Relaxed surfaces of CoAsP (P21/c)

Miller indices refer to the conventional cell with roughly a = 5.8 Å, b = 5.7 Å, c = 5.8 Å, beta = 114.7°. A slab's termination, or an adsorbate's site, needn't be the most stable one. Unless it was free, the lattice is the bulk crystal's, which may come from another functional.

A (100) slab with H added as an adsorbate (As8Co8HP8, net moment 1 μB), relaxed in r2SCAN with the first 14 atoms held:
25
Lattice="5.678 0 0 0 5.7448 0 0 0 22.7768" pbc="T T F"
As 0.723 2.838 5.858
As 2.116 5.71 5.858
Co 5.675 0.779 6.467
Co 2.842 3.651 6.467
P 3.612 1.588 6.638
P 4.905 4.46 6.638
P 0.776 1.416 8.345
P 2.063 4.289 8.345
Co 2.795 2.22 8.653
Co 0.044 5.093 8.653
As 3.556 0.058 9.34
As 4.961 2.93 9.34
As 2.122 2.324 10.937
As 0.717 5.196 10.937
Co 2.887 0.169 11.603
Co 5.632 3.034 11.625
P 4.91 0.966 11.923
P 3.618 3.869 11.9
P 2.061 0.747 13.603
P 0.753 3.633 13.67
Co 0.011 1.551 13.83
Co 2.83 4.448 13.822
As 3.563 2.325 14.477
As 4.941 5.242 14.465
H 3.23 2.226 15.957

A (100) slab with H added as an adsorbate (As8Co8HP8, net moment 1 μB), relaxed in r2SCAN with the first 14 atoms held:
25
Lattice="5.678 0 0 0 5.7448 0 0 0 22.7768" pbc="T T F"
As 0.723 2.838 5.858
As 2.116 5.71 5.858
Co 5.675 0.779 6.467
Co 2.842 3.651 6.467
P 3.612 1.588 6.638
P 4.905 4.46 6.638
P 0.776 1.416 8.345
P 2.063 4.289 8.345
Co 2.795 2.22 8.653
Co 0.044 5.093 8.653
As 3.556 0.058 9.34
As 4.961 2.93 9.34
As 2.122 2.324 10.937
As 0.717 5.196 10.937
Co 2.88 0.169 11.61
Co 5.633 3.037 11.618
P 4.897 0.967 11.926
P 3.613 3.85 11.931
P 2.073 0.868 13.603
P 0.762 3.674 13.623
Co 5.669 1.609 13.804
Co 2.834 4.494 13.865
As 3.596 2.44 14.458
As 4.997 5.285 14.462
H 2.299 5.632 14.862

A (100) slab with H added as an adsorbate (As8Co8HP8, net moment 1 μB), relaxed in r2SCAN with the first 14 atoms held:
25
Lattice="5.678 0 0 0 5.7448 0 0 0 22.7768" pbc="T T F"
As 0.723 2.838 5.858
As 2.116 5.71 5.858
Co 5.675 0.779 6.467
Co 2.842 3.651 6.467
P 3.612 1.588 6.638
P 4.905 4.46 6.638
P 0.776 1.416 8.345
P 2.063 4.289 8.345
Co 2.795 2.22 8.653
Co 0.044 5.093 8.653
As 3.556 0.058 9.34
As 4.961 2.93 9.34
As 2.122 2.324 10.937
As 0.717 5.196 10.937
Co 2.885 0.173 11.618
Co 5.635 3.043 11.611
P 4.908 0.976 11.925
P 3.61 3.845 11.927
P 2.089 0.858 13.624
P 0.771 3.726 13.605
Co 2.836 4.522 13.802
Co 0.043 1.705 13.866
As 4.917 5.339 14.351
As 3.558 2.467 14.454
H 0.473 2.094 15.233

A (100) slab with H added as an adsorbate (As8Co8HP8, net moment 1 μB), relaxed in r2SCAN with the first 14 atoms held:
25
Lattice="5.678 0 0 0 5.7448 0 0 0 22.7768" pbc="T T F"
As 0.723 2.838 5.858
As 2.116 5.71 5.858
Co 5.675 0.779 6.467
Co 2.842 3.651 6.467
P 3.612 1.588 6.638
P 4.905 4.46 6.638
P 0.776 1.416 8.345
P 2.063 4.289 8.345
Co 2.795 2.22 8.653
Co 0.044 5.093 8.653
As 3.556 0.058 9.34
As 4.961 2.93 9.34
As 2.122 2.324 10.937
As 0.717 5.196 10.937
Co 2.895 0.173 11.609
Co 5.63 3.028 11.606
P 4.912 0.969 11.936
P 3.621 3.845 11.948
P 2.096 0.813 13.576
P 0.745 3.69 13.593
Co 0.062 1.593 13.829
Co 2.821 4.494 13.808
As 4.947 5.254 14.457
As 3.175 2.476 14.792
H 4.805 2.233 14.977

A (100) slab with NH2 added as an adsorbate (As8Co8H2NP8, net moment 1 μB), relaxed in r2SCAN with the first 14 atoms held:
27
Lattice="5.678 0 0 0 5.7448 0 0 0 22.7768" pbc="T T F"
As 0.723 2.838 5.858
As 2.116 5.71 5.858
Co 5.675 0.779 6.467
Co 2.842 3.651 6.467
P 3.612 1.588 6.638
P 4.905 4.46 6.638
P 0.776 1.416 8.345
P 2.063 4.289 8.345
Co 2.795 2.22 8.653
Co 0.044 5.093 8.653
As 3.556 0.058 9.34
As 4.961 2.93 9.34
As 2.122 2.324 10.937
As 0.717 5.196 10.937
Co 2.885 0.172 11.585
Co 5.631 3.047 11.661
P 4.9 0.987 11.904
P 3.59 3.846 11.941
P 2.09 0.829 13.554
P 0.785 3.635 13.667
Co 2.782 4.494 13.845
Co 5.671 1.602 13.85
As 4.901 5.233 14.317
As 3.481 2.399 14.548
N 0.04 0.645 15.633
H 0.939 0.328 15.986
H 5.101 0.965 16.371

A (100) slab with NH2 added as an adsorbate (As8Co8H2NP8, net moment 1 μB), relaxed in r2SCAN with the first 14 atoms held:
27
Lattice="5.678 0 0 0 5.7448 0 0 0 22.7768" pbc="T T F"
As 0.723 2.838 5.858
As 2.116 5.71 5.858
Co 5.675 0.779 6.467
Co 2.842 3.651 6.467
P 3.612 1.588 6.638
P 4.905 4.46 6.638
P 0.776 1.416 8.345
P 2.063 4.289 8.345
Co 2.795 2.22 8.653
Co 0.044 5.093 8.653
As 3.556 0.058 9.34
As 4.961 2.93 9.34
As 2.122 2.324 10.937
As 0.717 5.196 10.937
Co 2.887 0.168 11.605
Co 5.632 3.035 11.631
P 4.907 0.964 11.927
P 3.615 3.865 11.902
P 2.061 0.744 13.605
P 0.761 3.627 13.679
Co 0.011 1.547 13.824
Co 2.833 4.447 13.821
As 3.586 2.339 14.49
As 4.943 5.245 14.473
N 3.396 2.329 16.336
H 2.469 2.643 16.607
H 3.53 1.389 16.695

A (100) slab with NH2 added as an adsorbate (As8Co8H2NP8, net moment 1 μB), relaxed in r2SCAN with the first 14 atoms held:
27
Lattice="5.678 0 0 0 5.7448 0 0 0 22.7768" pbc="T T F"
As 0.723 2.838 5.858
As 2.116 5.71 5.858
Co 5.675 0.779 6.467
Co 2.842 3.651 6.467
P 3.612 1.588 6.638
P 4.905 4.46 6.638
P 0.776 1.416 8.345
P 2.063 4.289 8.345
Co 2.795 2.22 8.653
Co 0.044 5.093 8.653
As 3.556 0.058 9.34
As 4.961 2.93 9.34
As 2.122 2.324 10.937
As 0.717 5.196 10.937
Co 2.878 0.169 11.606
Co 5.634 3.033 11.605
P 4.883 0.969 11.905
P 3.592 3.861 11.918
P 0.802 3.643 13.566
P 2.077 0.871 13.775
Co 0.001 1.613 13.787
Co 2.871 4.441 13.894
As 3.672 2.438 14.428
As 5.03 5.249 14.365
N 2.248 5.668 15.317
H 1.368 5.461 15.779
H 2.948 0.251 15.972

A (100) slab with NH2 added as an adsorbate (As8Co8H2NP8, net moment 0.3 μB), relaxed in r2SCAN with the first 14 atoms held:
27
Lattice="5.678 0 0 0 5.7448 0 0 0 22.7768" pbc="T T F"
As 0.723 2.838 5.858
As 2.116 5.71 5.858
Co 5.675 0.779 6.467
Co 2.842 3.651 6.467
P 3.612 1.588 6.638
P 4.905 4.46 6.638
P 0.776 1.416 8.345
P 2.063 4.289 8.345
Co 2.795 2.22 8.653
Co 0.044 5.093 8.653
As 3.556 0.058 9.34
As 4.961 2.93 9.34
As 2.122 2.324 10.937
As 0.717 5.196 10.937
Co 2.908 0.154 11.495
Co 5.614 3.046 11.63
P 4.878 0.98 11.902
P 3.573 3.874 11.932
P 0.694 3.682 13.654
Co 5.552 1.641 13.836
Co 2.721 4.507 13.852
As 3.504 2.462 14.315
As 4.788 5.309 14.322
P 1.851 0.744 14.406
N 1.715 0.543 16.116
H 2.578 0.282 16.579
H 1.271 1.321 16.589
